Relaxed surfaces of NAsLa2 (R-3m)

Miller indices refer to the conventional cell with roughly a = 4.0 Å, c = 20.0 Å. A slab's termination, or an adsorbate's site, needn't be the most stable one. Unless it was free, the lattice is the bulk crystal's, which may come from another functional.

A (10-14) slab (6 As, 12 La and 6 N atoms), relaxed in RPBE:
24
Lattice="4.0522 0 0 0 16.5309 0 0 0 21.6926" pbc="T T F"
As 2.344 2.132 7.706
As 1.687 10.407 7.688
La 0.464 4.343 7.898
La 3.584 12.603 7.902
La 3.851 8.067 8.214
La 0.22 16.336 8.197
N 1.616 6.477 8.385
N 2.449 14.761 8.384
As 0.019 4.123 10.798
La 1.993 6.374 10.803
As 4.042 12.392 10.813
La 2.121 14.656 10.803
La 2.043 1.876 10.916
N 3.903 8.261 10.864
La 1.932 10.116 10.883
N 0.189 16.499 10.926
N 1.674 1.993 13.306
N 1.607 10.145 13.283
La 0.172 0.104 13.482
La 3.971 8.399 13.468
La 0.092 3.84 13.728
La 0.264 12.131 13.733
As 1.909 6.135 13.957
As 2.133 14.388 13.983

A (10-14) slab with C added as an adsorbate (12 As, 1 C, 24 La and 12 N atoms), relaxed in RPBE with the first 28 atoms held:
49
Lattice="8.1044 0 0 0 16.5309 0 0 0 21.6926" pbc="T T F"
As 1.687 10.407 6.438
As 5.739 10.407 6.438
As 2.344 2.132 6.456
As 6.396 2.132 6.456
La 0.464 4.343 6.648
La 4.516 4.343 6.648
La 3.584 12.603 6.652
La 7.636 12.603 6.652
La 0.22 16.336 6.947
La 4.272 16.336 6.947
La 3.851 8.067 6.964
La 7.903 8.067 6.964
N 1.616 6.477 7.135
N 5.668 6.477 7.135
N 2.449 14.761 7.134
N 6.501 14.761 7.134
As 0.019 4.123 9.548
As 4.071 4.123 9.548
La 1.993 6.374 9.553
La 6.046 6.374 9.553
N 3.903 8.261 9.614
N 7.955 8.261 9.614
As 4.042 12.392 9.563
As 8.094 12.392 9.563
La 2.121 14.656 9.553
La 6.173 14.656 9.553
N 0.189 16.499 9.676
N 4.241 16.499 9.676
La 2.09 1.857 9.645
La 6.133 1.881 9.647
La 5.98 10.119 9.62
La 1.909 10.112 9.654
N 1.711 1.87 12.044
N 5.87 2.061 12.043
N 1.514 10.164 12.026
N 5.653 10.153 12.036
C 5.73 6.382 12.144
La 0.166 0.031 12.215
La 4.209 0.216 12.233
La 4.046 8.343 12.168
La 7.955 8.382 12.199
La 0.238 3.641 12.47
La 4.485 4.109 12.485
La 0.243 12.128 12.489
La 4.307 12.13 12.487
As 1.92 6.092 12.743
As 2.154 14.388 12.725
As 6.129 14.418 12.737
As 6.479 6.124 13.835

A (10-14) slab with C added as an adsorbate (12 As, 1 C, 24 La and 12 N atoms), relaxed in RPBE with the first 28 atoms held:
49
Lattice="8.1044 0 0 0 16.5309 0 0 0 21.6926" pbc="T T F"
As 1.687 10.407 6.438
As 5.739 10.407 6.438
As 2.344 2.132 6.456
As 6.396 2.132 6.456
La 0.464 4.343 6.648
La 4.516 4.343 6.648
La 3.584 12.603 6.652
La 7.636 12.603 6.652
La 0.22 16.336 6.947
La 4.272 16.336 6.947
La 3.851 8.067 6.964
La 7.903 8.067 6.964
N 1.616 6.477 7.135
N 5.668 6.477 7.135
N 2.449 14.761 7.134
N 6.501 14.761 7.134
As 0.019 4.123 9.548
As 4.071 4.123 9.548
La 1.993 6.374 9.553
La 6.046 6.374 9.553
N 3.903 8.261 9.614
N 7.955 8.261 9.614
As 4.042 12.392 9.563
As 8.094 12.392 9.563
La 2.121 14.656 9.553
La 6.173 14.656 9.553
N 0.189 16.499 9.676
N 4.241 16.499 9.676
La 1.86 10.069 9.535
La 2.156 1.846 9.632
La 6.215 1.844 9.627
La 5.936 10.116 9.624
N 2.45 1.844 12.028
N 6.525 1.82 12.017
N 5.75 9.99 11.998
La 0.231 0.196 12.224
La 4.285 0.211 12.218
La 7.799 8.352 12.192
C 1.697 10.032 12.186
La 3.92 8.402 12.25
La 3.646 3.917 12.499
La 7.731 3.891 12.491
La 4.473 12.157 12.549
La 0.393 12.382 12.558
As 1.738 6.104 12.72
As 5.823 6.086 12.744
As 2.374 14.461 12.679
As 6.377 14.453 12.807
N 2.482 10.629 12.969

A (10-14) slab (12 As, 24 La and 12 N atoms), relaxed in RPBE with the first 28 atoms held:
48
Lattice="8.1044 0 0 0 16.5309 0 0 0 21.6926" pbc="T T F"
As 1.687 10.407 6.438
As 5.739 10.407 6.438
As 2.344 2.132 6.456
As 6.396 2.132 6.456
La 0.464 4.343 6.648
La 4.516 4.343 6.648
La 3.584 12.603 6.652
La 7.636 12.603 6.652
La 0.22 16.336 6.947
La 4.272 16.336 6.947
La 3.851 8.067 6.964
La 7.903 8.067 6.964
N 1.616 6.477 7.135
N 5.668 6.477 7.135
N 2.449 14.761 7.134
N 6.501 14.761 7.134
As 0.019 4.123 9.548
As 4.071 4.123 9.548
La 1.993 6.374 9.553
La 6.046 6.374 9.553
N 3.903 8.261 9.614
N 7.955 8.261 9.614
As 4.042 12.392 9.563
As 8.094 12.392 9.563
La 2.121 14.656 9.553
La 6.173 14.656 9.553
N 0.189 16.499 9.676
N 4.241 16.499 9.676
La 2.16 1.84 9.634
La 6.212 1.84 9.634
La 1.904 10.107 9.615
La 5.957 10.107 9.615
N 2.472 1.804 12.03
N 6.524 1.803 12.029
N 1.607 10.054 12.02
N 5.659 10.055 12.019
La 0.227 0.171 12.224
La 4.279 0.171 12.223
La 3.851 8.446 12.213
La 7.903 8.449 12.212
La 3.636 3.911 12.492
La 7.689 3.911 12.492
La 0.448 12.178 12.492
La 4.5 12.178 12.491
As 1.727 6.114 12.713
As 5.779 6.112 12.713
As 2.354 14.373 12.73
As 6.405 14.373 12.731
